Relaxed crystal structures

Sc2GeAs (R-3m), relaxed in r2SCAN:
{"group": "R-3m", "cell": {"a": 3.771, "c": 20.192}, "sites": [["Sc", "6c", 0, 0, 0.246], ["Ge", "3a", 0, 0, 0], ["As", "3b", 0, 0, 0.5]]}

Sc2SiSb (Cmcm), relaxed in r2SCAN:
{"group": "Cmcm", "cell": {"a": 4.164, "b": 21.63, "c": 3.854}, "sites": [["Sc", "4c", 0, 0.0588, 0.25], ["Sc", "4c", 0, 0.3274, 0.25], ["Si", "4c", 0, 0.4619, 0.25], ["Sb", "4c", 0, 0.1894, 0.25]]}

Sc2GaAs (Cmcm), relaxed in r2SCAN:
{"group": "Cmcm", "cell": {"a": 3.957, "b": 21.218, "c": 3.883}, "sites": [["Sc", "4c", 0, 0.0641, 0.25], ["Sc", "4c", 0, 0.3153, 0.25], ["Ga", "4c", 0, 0.4612, 0.25], ["As", "4c", 0, 0.1879, 0.25]]}

Sc2SiAs (I41/amd), relaxed in r2SCAN:
{"group": "I4_1/amd", "origin": 2, "cell": {"a": 3.852, "c": 41.982}, "sites": [["Sc", "8e", 0, 0.25, 0.5317], ["Sc", "8e", 0, 0.25, 0.0918], ["Si", "8e", 0, 0.25, 0.0195], ["As", "8e", 0, 0.25, 0.5938]]}

Sc2NiAs (Cmcm), relaxed in r2SCAN:
{"group": "Cmcm", "cell": {"a": 3.73, "b": 21.252, "c": 3.835}, "sites": [["Sc", "4c", 0, 0.0636, 0.25], ["Sc", "4c", 0, 0.3169, 0.25], ["Ni", "4c", 0, 0.4683, 0.25], ["As", "4c", 0, 0.1879, 0.25]]}

Sc2CuAs (Cmcm), relaxed in r2SCAN:
{"group": "Cmcm", "cell": {"a": 3.756, "b": 21.523, "c": 3.873}, "sites": [["Sc", "4c", 0, 0.065, 0.25], ["Sc", "4c", 0, 0.3139, 0.25], ["Cu", "4c", 0, 0.4646, 0.25], ["As", "4c", 0, 0.1876, 0.25]]}

Sc2PtAs (Cmcm), relaxed in r2SCAN:
{"group": "Cmcm", "cell": {"a": 3.739, "b": 21.389, "c": 3.962}, "sites": [["Sc", "4c", 0, 0.0667, 0.25], ["Sc", "4c", 0, 0.3191, 0.25], ["Pt", "4c", 0, 0.455, 0.25], ["As", "4c", 0, 0.19, 0.25]]}

Sc2NiAs (Pmmn), relaxed in r2SCAN:
{"group": "Pmmn", "origin": 2, "cell": {"a": 3.749, "b": 3.857, "c": 20.828}, "sites": [["Sc", "2a", 0.25, 0.25, 0.9516], ["Sc", "2b", 0.25, 0.75, 0.8234], ["Sc", "2b", 0.25, 0.75, 0.3028], ["Sc", "2b", 0.25, 0.75, 0.5643], ["Ni", "2a", 0.25, 0.25, 0.0779], ["Ni", "2b", 0.25, 0.75, 0.1423], ["As", "2b", 0.25, 0.75, 0.6972], ["As", "2b", 0.25, 0.75, 0.4329]]}

Sc2CuAs (Pmmn), relaxed in r2SCAN:
{"group": "Pmmn", "origin": 2, "cell": {"a": 3.77, "b": 3.916, "c": 21.068}, "sites": [["Sc", "2a", 0.25, 0.25, 0.9498], ["Sc", "2b", 0.25, 0.75, 0.8192], ["Sc", "2b", 0.25, 0.75, 0.3063], ["Sc", "2b", 0.25, 0.75, 0.5636], ["Cu", "2a", 0.25, 0.25, 0.0815], ["Cu", "2b", 0.25, 0.75, 0.1513], ["As", "2b", 0.25, 0.75, 0.6944], ["As", "2b", 0.25, 0.75, 0.4341]]}

Sc2BeAs (Pmmn), relaxed in PBEsol:
{"group": "Pmmn", "origin": 2, "cell": {"a": 3.808, "b": 3.804, "c": 20.393}, "sites": [["Sc", "2a", 0.25, 0.25, 0.9537], ["Sc", "2b", 0.25, 0.75, 0.8268], ["Sc", "2b", 0.25, 0.75, 0.3028], ["Sc", "2b", 0.25, 0.75, 0.5645], ["Be", "2a", 0.25, 0.25, 0.0868], ["Be", "2b", 0.25, 0.75, 0.1365], ["As", "2b", 0.25, 0.75, 0.6984], ["As", "2b", 0.25, 0.75, 0.4327]]}

Sc2CoAs (Pmmn), relaxed in r2SCAN:
{"group": "Pmmn", "origin": 2, "cell": {"a": 3.832, "b": 3.821, "c": 20.992}, "sites": [["Sc", "2a", 0.25, 0.25, 0.953], ["Sc", "2b", 0.25, 0.75, 0.8217], ["Sc", "2b", 0.25, 0.75, 0.3044], ["Sc", "2b", 0.25, 0.75, 0.5641], ["Co", "2a", 0.25, 0.25, 0.0858], ["Co", "2b", 0.25, 0.75, 0.1374], ["As", "2b", 0.25, 0.75, 0.6955], ["As", "2b", 0.25, 0.75, 0.4337]]}

Sc2NiAs (Amm2), relaxed in r2SCAN:
{"group": "Amm2", "cell": {"a": 3.835, "b": 3.705, "c": 9.939}, "sites": [["Sc", "2a", 0, 0, 0], ["Sc", "2b", 0.5, 0, 0.2857], ["Ni", "2a", 0, 0, 0.7297], ["As", "2b", 0.5, 0, 0.5705]]}

Sc2NiAs (Pmc21), relaxed in r2SCAN:
{"group": "Pmc2_1", "cell": {"a": 3.844, "b": 5.314, "c": 6.906}, "sites": [["Sc", "2a", 0, 0.8675, 0.178], ["Sc", "2b", 0.5, 0.6133, 0.8231], ["Ni", "2a", 0, 0.395, 0.0506], ["As", "2b", 0.5, 0.1185, 0.9668]]}
